Relaxed structures: Pm-3m KMgF3(100) on Cmcm AgCuS(010)

2 cells of KMgF3(100) on 1 of AgCuS(010), with [010] along [100]; the film is strained by +2.7% and −0.4% in the plane and −0.4% along its normal. The learned potential PET-MAD placed the film on the substrate, for up to three pairs of terminations. DFT then relaxed up to 6 Å on each side of the interface, with the rest of the substrate held and the rest of the film rigid, and the same atoms of each slab alone.

The interface (14 Ag, 14 Cu, 30 F, 10 K, 10 Mg and 14 S atoms), relaxed in r2SCAN+rVV10:
92
Lattice="3.9339 0 0 0 8.1124 0 0 0 57.6" pbc="T T F"
S 0.013 6.081 7.211
Cu 1.98 6.078 8.268
Ag 0.013 4.114 8.631
Ag 0.008 8.044 8.635
Cu 1.973 2.011 9.162
S 0.005 2.028 9.917
S 1.974 6.084 10.612
Cu 0.008 6.078 11.692
Ag 1.974 4.082 12.014
Ag 1.966 8.078 12.029
Cu 3.933 2.024 12.24
S 1.967 2.028 13.333
S 0 6.084 13.97
Cu 1.967 6.084 15.055
Ag 0 0 15.331
Ag 0 4.056 15.331
Cu 1.967 2.028 15.607
S 0 2.028 16.692
S 1.967 6.084 17.329
Cu 0 6.084 18.414
Ag 1.967 0 18.69
Ag 1.967 4.056 18.69
Cu 0 2.028 18.966
S 1.967 2.028 20.051
S 0 6.084 20.688
Cu 1.967 6.084 21.773
Ag 0 0 22.049
Ag 0 4.056 22.049
Cu 1.967 2.028 22.325
S 0 2.028 23.41
S 1.967 6.084 24.047
Cu 3.933 6.082 25.126
Ag 1.956 0.033 25.343
Ag 1.956 4.019 25.339
Cu 3.919 2.027 25.696
S 1.952 2.027 26.749
S 3.913 6.081 27.446
Cu 1.946 6.071 28.242
Ag 3.906 4.058 28.795
Ag 3.906 8.102 28.794
Cu 1.935 2.025 29.074
S 3.902 2.023 30.063
F 1.891 6.083 32.409
F 3.859 4.085 32.609
F 3.859 8.082 32.611
F 1.895 2.027 32.679
Mg 3.861 2.027 32.685
Mg 3.858 6.083 32.683
K 1.891 0.017 34.561
F 3.859 2.028 34.629
K 1.891 4.038 34.561
F 3.856 6.083 34.606
F 1.89 2.027 36.589
Mg 3.857 2.027 36.593
F 3.856 4.058 36.58
F 1.889 6.084 36.57
Mg 3.856 6.083 36.589
F 3.856 8.109 36.58
K 1.889 -0.001 38.559
F 3.856 2.027 38.559
K 1.889 4.056 38.559
F 3.856 6.084 38.559
F 3.856 -0.001 40.526
F 1.889 2.027 40.526
Mg 3.856 2.027 40.526
F 3.856 4.056 40.526
F 1.889 6.084 40.526
Mg 3.856 6.084 40.526
K 1.889 -0.001 42.493
F 3.856 2.027 42.493
K 1.889 4.056 42.493
F 3.856 6.084 42.493
F 3.856 -0.001 44.46
F 1.889 2.027 44.46
Mg 3.856 2.027 44.46
F 3.856 4.056 44.46
F 1.889 6.084 44.46
Mg 3.856 6.084 44.46
F 3.855 2.027 46.435
K 1.886 4.051 46.42
F 3.855 6.083 46.435
K 1.886 8.108 46.42
F 1.887 2.027 48.399
Mg 3.853 2.027 48.417
F 3.855 4.055 48.399
F 1.887 6.083 48.399
Mg 3.853 6.083 48.417
F 3.855 8.111 48.399
K 1.888 4.054 50.294
K 1.888 8.11 50.294
F 3.852 2.027 50.383
F 3.852 6.084 50.383

The strained slab of Pm-3m KMgF3(100) alone (30 F, 10 K and 10 Mg atoms), relaxed in r2SCAN+rVV10:
50
Lattice="3.9339 0 0 0 8.1124 0 0 0 32" pbc="T T F"
F 3.84 -0.001 7.149
F 1.873 2.026 7.081
F 3.84 4.053 7.149
F 1.876 6.083 7.083
Mg 3.841 2.026 7.227
Mg 3.843 6.084 7.228
K 1.873 4.055 9.096
K 1.877 8.109 9.1
F 3.84 2.029 9.156
F 3.843 6.085 9.156
F 1.875 2.026 11.118
Mg 3.842 2.027 11.128
F 3.842 4.055 11.121
F 1.876 6.084 11.117
Mg 3.844 6.083 11.128
F 3.843 8.111 11.12
F 3.844 2.027 13.095
K 1.877 4.055 13.095
F 3.844 6.083 13.095
K 1.877 8.111 13.095
F 1.877 2.027 15.062
Mg 3.844 2.027 15.062
F 3.844 4.055 15.062
F 1.877 6.083 15.062
Mg 3.844 6.083 15.062
F 3.844 8.111 15.062
F 3.844 2.027 17.029
K 1.877 4.055 17.029
F 3.844 6.083 17.029
K 1.877 8.111 17.029
F 1.877 2.027 18.996
Mg 3.844 2.027 18.996
F 3.844 4.055 18.996
F 1.877 6.083 18.996
Mg 3.844 6.083 18.996
F 3.844 8.111 18.996
F 3.842 2.026 20.971
K 1.874 4.051 20.956
F 3.842 6.082 20.971
K 1.874 8.107 20.956
F 1.875 2.026 22.935
F 3.843 4.054 22.935
F 1.875 6.082 22.935
F 3.843 8.111 22.935
Mg 3.841 2.026 22.953
Mg 3.841 6.082 22.953
K 1.876 4.053 24.83
K 1.876 8.11 24.83
F 3.84 2.027 24.919
F 3.84 6.083 24.919

The interface (14 Ag, 14 Cu, 30 F, 10 K, 10 Mg and 14 S atoms), relaxed in r2SCAN+rVV10:
92
Lattice="3.9339 0 0 0 8.1124 0 0 0 57.6" pbc="T T F"
S 0.013 6.081 7.079
Cu 1.98 6.078 8.136
Ag 0.013 4.114 8.5
Ag 0.008 8.044 8.504
Cu 1.973 2.011 9.031
S 0.005 2.028 9.786
S 1.974 6.084 10.481
Cu 0.008 6.078 11.56
Ag 1.974 4.082 11.883
Ag 1.966 8.078 11.897
Cu 3.933 2.024 12.109
S 1.967 2.028 13.202
S 0 6.084 13.838
Cu 1.967 6.084 14.924
Ag 0 0 15.2
Ag 0 4.056 15.2
Cu 1.967 2.028 15.476
S 0 2.028 16.561
S 1.967 6.084 17.198
Cu 0 6.084 18.283
Ag 1.967 0 18.559
Ag 1.967 4.056 18.559
Cu 0 2.028 18.835
S 1.967 2.028 19.92
S 0 6.084 20.557
Cu 1.967 6.084 21.642
Ag 0 0 21.918
Ag 0 4.056 21.918
Cu 1.967 2.028 22.194
S 0 2.028 23.279
S 1.967 6.084 23.916
Cu 0 6.107 25.003
Ag 1.961 0.067 25.154
Ag 1.961 4.057 25.286
Cu 3.926 2.041 25.57
S 1.96 2.017 26.632
S 3.92 6.143 27.32
Cu 1.952 5.855 28.028
Ag 3.918 4.024 28.624
Ag 3.916 0.038 28.67
Cu 1.948 2.034 28.975
S 3.916 2.047 30.004
F 3.884 4.181 32.648
F 3.885 8.102 32.648
K 1.923 2.089 32.732
K 1.917 6.142 32.758
F 1.918 0.061 34.641
Mg 3.885 0.054 34.61
F 3.886 2.086 34.613
F 1.918 4.113 34.643
Mg 3.885 4.119 34.611
F 3.885 6.143 34.671
F 3.885 0.07 36.6
K 1.918 2.086 36.604
F 3.885 4.103 36.601
K 1.918 6.143 36.612
F 1.918 0.059 38.576
Mg 3.885 0.059 38.576
F 3.885 2.087 38.576
F 1.918 4.115 38.576
Mg 3.885 4.115 38.576
F 3.885 6.143 38.576
F 3.885 0.059 40.543
K 1.918 2.087 40.543
F 3.885 4.115 40.543
K 1.918 6.143 40.543
F 1.918 0.059 42.51
Mg 3.885 0.059 42.51
F 3.885 2.087 42.51
F 1.918 4.115 42.51
Mg 3.885 4.115 42.51
F 3.885 6.143 42.51
F 3.885 0.059 44.477
K 1.918 2.087 44.477
F 3.885 4.115 44.477
K 1.918 6.143 44.477
Mg 3.885 0.06 46.445
Mg 3.885 4.116 46.445
F 1.916 0.058 46.455
F 3.882 2.087 46.452
F 1.916 4.114 46.455
F 3.882 6.143 46.452
F 3.883 0.058 48.415
F 3.883 4.115 48.415
K 1.914 2.085 48.47
K 1.914 6.141 48.47
Mg 3.881 0.058 50.345
Mg 3.881 4.115 50.345
F 3.876 2.085 50.412
F 3.876 6.141 50.412
F 1.915 0.059 50.494
F 1.915 4.115 50.494

The strained slab of Pm-3m KMgF3(100) alone (30 F, 10 K and 10 Mg atoms), relaxed in r2SCAN+rVV10:
50
Lattice="3.9339 0 0 0 8.1124 0 0 0 32" pbc="T T F"
F 3.884 0.058 7.081
F 3.884 4.114 7.081
K 1.917 2.084 7.169
K 1.917 6.141 7.169
Mg 3.884 0.058 9.041
Mg 3.884 4.114 9.041
F 1.917 0.057 9.069
F 3.884 2.086 9.065
F 1.917 4.113 9.069
F 3.884 6.142 9.065
F 3.885 0.058 11.028
K 1.918 2.085 11.042
F 3.885 4.114 11.028
K 1.918 6.141 11.042
F 1.919 0.058 13.003
Mg 3.885 0.058 13.003
F 3.885 2.086 13.003
F 1.919 4.114 13.003
Mg 3.885 4.114 13.003
F 3.885 6.142 13.003
F 3.885 0.058 14.97
K 1.919 2.086 14.97
F 3.885 4.114 14.97
K 1.919 6.142 14.97
F 1.919 0.058 16.937
Mg 3.885 0.058 16.937
F 3.885 2.086 16.937
F 1.919 4.114 16.937
Mg 3.885 4.114 16.937
F 3.885 6.142 16.937
F 3.885 0.058 18.904
K 1.919 2.086 18.904
F 3.885 4.114 18.904
K 1.919 6.142 18.904
F 1.917 0.057 20.882
Mg 3.885 0.059 20.872
F 3.882 2.086 20.879
F 1.917 4.114 20.882
Mg 3.885 4.116 20.872
F 3.882 6.143 20.879
F 3.884 0.058 22.842
F 3.884 4.114 22.842
K 1.915 2.084 22.897
K 1.915 6.14 22.897
Mg 3.882 0.058 24.772
F 3.877 2.084 24.839
Mg 3.882 4.114 24.772
F 3.877 6.14 24.839
F 1.916 0.058 24.921
F 1.916 4.115 24.921
